Relaxed structures: I4/m Nb5Se4(110) on Fm-3m TiN(100)

4 cells of Nb5Se4(110) on 10 of TiN(100), with [001] along [01-3]; the film is strained by −2.9% and −4.4% in the plane and +2.9% along its normal. The learned potential PET-MAD placed the film on the substrate, for up to three pairs of terminations. DFT then relaxed up to 6 Å on each side of the interface, with the rest of the substrate held and the rest of the film rigid, and the same atoms of each slab alone.

The interface (60 N, 40 Nb, 32 Se and 60 Ti atoms), relaxed in r2SCAN+rVV10:
192
Lattice="2.9929 5.9858 0 -11.9716 5.9858 0 0 0 38.4" pbc="T T F"
N -5.984 2.993 6.514
N -2.991 2.993 6.514
N 0.001 2.992 6.514
N -11.97 5.985 6.514
N -8.977 5.985 6.514
N -5.984 5.985 6.514
N -2.991 5.985 6.514
N 0.001 5.985 6.514
N -8.977 8.978 6.514
N -5.984 8.978 6.514
Ti -1.496 1.494 6.697
Ti -7.482 4.487 6.697
Ti -4.489 4.487 6.697
Ti -1.496 4.487 6.697
Ti 1.497 4.487 6.697
Ti -10.475 7.48 6.697
Ti -7.482 7.48 6.697
Ti -4.489 7.48 6.697
Ti -1.496 7.48 6.697
Ti -7.482 10.473 6.697
N -1.497 1.495 8.678
Ti -2.995 2.991 8.698
Ti -0.002 2.991 8.698
N -7.482 4.488 8.678
N -4.49 4.488 8.678
N -1.497 4.488 8.678
N 1.496 4.488 8.678
Ti -8.981 5.984 8.698
Ti -5.988 5.984 8.698
Ti -2.995 5.984 8.698
Ti -0.002 5.984 8.698
Ti 2.991 5.984 8.698
N -10.475 7.48 8.678
N -7.482 7.48 8.678
N -4.49 7.48 8.678
N -1.497 7.48 8.678
Ti -8.981 8.977 8.698
Ti -5.988 8.977 8.698
Ti -2.995 8.977 8.698
N -7.482 10.473 8.678
Ti -1.499 1.496 10.778
N -2.993 2.992 10.808
N 0 2.992 10.808
Ti -7.485 4.489 10.778
Ti -4.492 4.489 10.778
Ti -1.499 4.489 10.778
Ti 1.494 4.489 10.778
N -8.979 5.984 10.808
N -5.986 5.984 10.808
N -2.993 5.984 10.808
N 0 5.984 10.808
N 2.992 5.984 10.808
Ti -10.478 7.482 10.778
Ti -7.485 7.482 10.778
Ti -4.492 7.482 10.778
Ti -1.499 7.482 10.778
N -8.979 8.977 10.808
N -5.986 8.977 10.808
N -2.993 8.977 10.808
Ti -7.485 10.475 10.778
N -1.499 1.492 12.887
Ti -5.971 3.002 12.921
Ti -2.98 2.991 12.927
Ti 0.002 2.994 12.923
N -7.478 4.488 12.873
N -4.487 4.493 12.905
N -1.492 4.488 12.886
N 1.493 4.483 12.916
Ti -8.978 5.989 12.923
Ti -5.989 5.99 12.916
Ti -2.992 5.976 12.924
Ti -0.008 5.979 12.936
Ti 2.978 5.984 12.917
N -10.485 7.478 12.9
N -7.484 7.483 12.872
N -4.482 7.484 12.879
N -1.496 7.483 12.88
Ti -8.985 8.966 12.916
Ti -5.982 8.975 12.912
N -7.489 10.474 12.866
Ti -1.485 1.497 15.011
N -5.979 3.009 15.039
N -2.99 2.997 15.025
Ti -7.473 4.503 14.976
Ti -4.482 4.514 15.047
Ti -1.506 4.471 15.004
N -8.988 5.978 15.028
N -5.973 5.995 15.03
N -2.983 5.995 15.041
N 0 5.975 15.047
N 2.98 5.968 15.024
Ti -10.508 7.456 15.029
Ti -7.487 7.478 14.966
Ti -4.461 7.488 14.997
Ti -1.492 7.506 15.001
N -8.992 8.962 15.025
N -5.976 8.978 15.014
Ti -7.494 10.464 14.963
N 0.001 2.978 15.077
Ti 1.501 4.456 15.069
Ti -9.008 5.946 17.022
Ti -0.041 5.99 17.031
Ti -5.958 8.983 16.998
N -7.476 10.44 16.995
N -1.528 1.471 17.12
Ti -2.936 2.966 17.067
Ti 0.012 2.976 17.145
Ti -5.991 3.064 17.071
N -7.5 4.508 17.11
N -1.486 4.475 17.118
Ti 2.946 5.922 17.07
Ti -2.976 6.031 17.084
Ti -6.029 6.054 17.055
N -7.455 7.486 17.091
N -4.487 7.52 17.121
N -1.476 7.492 17.062
Ti -8.91 8.926 17.057
N -4.496 4.554 17.232
N -10.517 7.407 17.201
N 1.504 4.444 17.301
Nb 2.009 4.075 19.517
Nb -4.745 5.063 19.549
Se -3.402 2.878 19.604
Nb -11.276 7.094 19.588
Se -2.26 6.043 19.74
Se -8.803 7.697 19.725
Se -7.385 10.614 19.773
Nb -2.992 8.549 20.065
Se -0.299 3.336 20.403
Se -5.461 7.667 20.373
Se -7.082 4.825 20.485
Se 1.27 6.328 20.495
Nb -2.396 4.204 21.652
Nb -9.072 5.843 21.718
Nb -0.804 7.379 21.689
Nb -7.527 8.802 21.7
Nb -3.545 6.745 22.122
Nb -10.243 8.295 22.068
Nb -8.752 11.277 22.116
Nb -5.064 3.805 22.242
Nb -0.928 1.794 22.607
Nb 0.54 4.727 22.591
Nb -6.218 6.281 22.596
Nb -4.729 9.217 22.612
Se -1.542 5.777 23.7
Se -2.999 2.773 23.792
Se -8.267 7.295 23.758
Se -6.77 10.287 23.761
Nb -3.934 5.115 24.507
Nb -10.668 6.611 24.507
Nb -2.437 8.108 24.507
Nb -9.171 9.604 24.507
Se 0.232 3.036 24.621
Se -6.502 4.533 24.621
Se 1.728 6.029 24.621
Se -5.006 7.526 24.621
Se -2.888 4.584 26.853
Se -9.622 6.081 26.853
Se -1.391 7.577 26.853
Se -8.125 9.074 26.853
Nb -5.457 3.999 26.973
Nb -3.96 6.992 26.973
Nb -10.694 8.489 26.973
Nb -9.198 11.482 26.973
Se -1.1 1.821 27.742
Se 0.396 4.814 27.742
Se -6.338 6.31 27.742
Se -4.841 9.303 27.742
Nb -3.148 2.843 28.866
Nb -1.651 5.836 28.866
Nb -8.385 7.332 28.866
Nb -6.889 10.325 28.866
Nb -4.33 5.307 29.248
Nb -11.065 6.804 29.248
Nb -2.834 8.3 29.248
Nb -9.568 9.797 29.248
Nb -0.302 3.289 29.92
Nb -7.036 4.785 29.92
Nb 1.194 6.282 29.92
Nb -5.54 7.778 29.92
Se -2.407 4.341 30.994
Se -9.141 5.837 30.994
Se -0.91 7.334 30.994
Se -7.644 8.83 30.994
Nb -4.886 3.712 31.42
Nb -3.39 6.705 31.42
Nb -10.124 8.201 31.42
Nb -8.627 11.194 31.42
Se -0.638 1.586 32.01
Se 0.858 4.579 32.01
Se -5.876 6.076 32.01
Se -4.379 9.069 32.01

The strained slab of I4/m Nb5Se4(110) alone (40 Nb and 32 Se atoms), relaxed in r2SCAN+rVV10:
72
Lattice="2.9929 5.9858 0 -11.9716 5.9858 0 0 0 25.92" pbc="T T F"
Se -3.368 2.954 6.581
Se -7.117 10.419 6.581
Se -2.079 6.04 6.871
Se -8.813 7.537 6.871
Nb -4.526 5.201 7.311
Nb -11.255 6.676 7.31
Nb -2.855 8.511 7.31
Nb -9.61 9.998 7.311
Se -0.156 3.197 7.67
Se -5.384 7.704 7.67
Se -6.996 4.758 7.799
Se 1.235 6.254 7.799
Nb -2.362 4.122 8.812
Nb -9.143 5.635 8.831
Nb -0.756 7.444 8.831
Nb -7.449 8.913 8.812
Nb -3.449 6.724 9.361
Nb -10.182 8.223 9.361
Nb -5.023 3.785 9.552
Nb -8.775 11.245 9.552
Nb -0.883 1.769 9.88
Nb 0.568 4.642 9.868
Nb -6.105 6.259 9.868
Nb -4.678 9.144 9.88
Se -1.502 5.753 10.897
Se -8.238 7.246 10.897
Se -2.961 2.745 11.034
Se -6.707 10.218 11.034
Nb -3.868 5.063 11.799
Nb -10.602 6.559 11.799
Nb -2.372 8.056 11.799
Nb -9.106 9.552 11.799
Se 0.297 2.984 11.913
Se -6.437 4.481 11.913
Se 1.794 5.977 11.913
Se -4.94 7.474 11.913
Se -2.822 4.532 14.145
Se -9.556 6.029 14.145
Se -1.326 7.525 14.145
Se -8.06 9.021 14.145
Nb -5.391 3.947 14.264
Nb -3.895 6.94 14.264
Nb -10.629 8.437 14.264
Nb -9.132 11.43 14.264
Se -1.035 1.768 15.034
Se 0.462 4.761 15.034
Se -6.272 6.258 15.034
Se -4.776 9.251 15.034
Nb -3.082 2.791 16.158
Nb -1.586 5.784 16.158
Nb -8.32 7.28 16.158
Nb -6.823 10.273 16.158
Nb -4.265 5.255 16.54
Nb -10.999 6.752 16.54
Nb -2.768 8.248 16.54
Nb -9.502 9.744 16.54
Nb -0.237 3.237 17.212
Nb -6.971 4.733 17.212
Nb 1.26 6.23 17.212
Nb -5.474 7.726 17.212
Se -2.341 4.289 18.286
Se -9.075 5.785 18.286
Se -0.845 7.281 18.286
Se -7.579 8.778 18.286
Nb -4.821 3.66 18.712
Nb -3.324 6.653 18.712
Nb -10.058 8.149 18.712
Nb -8.562 11.142 18.712
Se -0.573 1.534 19.302
Se 0.924 4.527 19.302
Se -5.81 6.024 19.302
Se -4.314 9.017 19.302
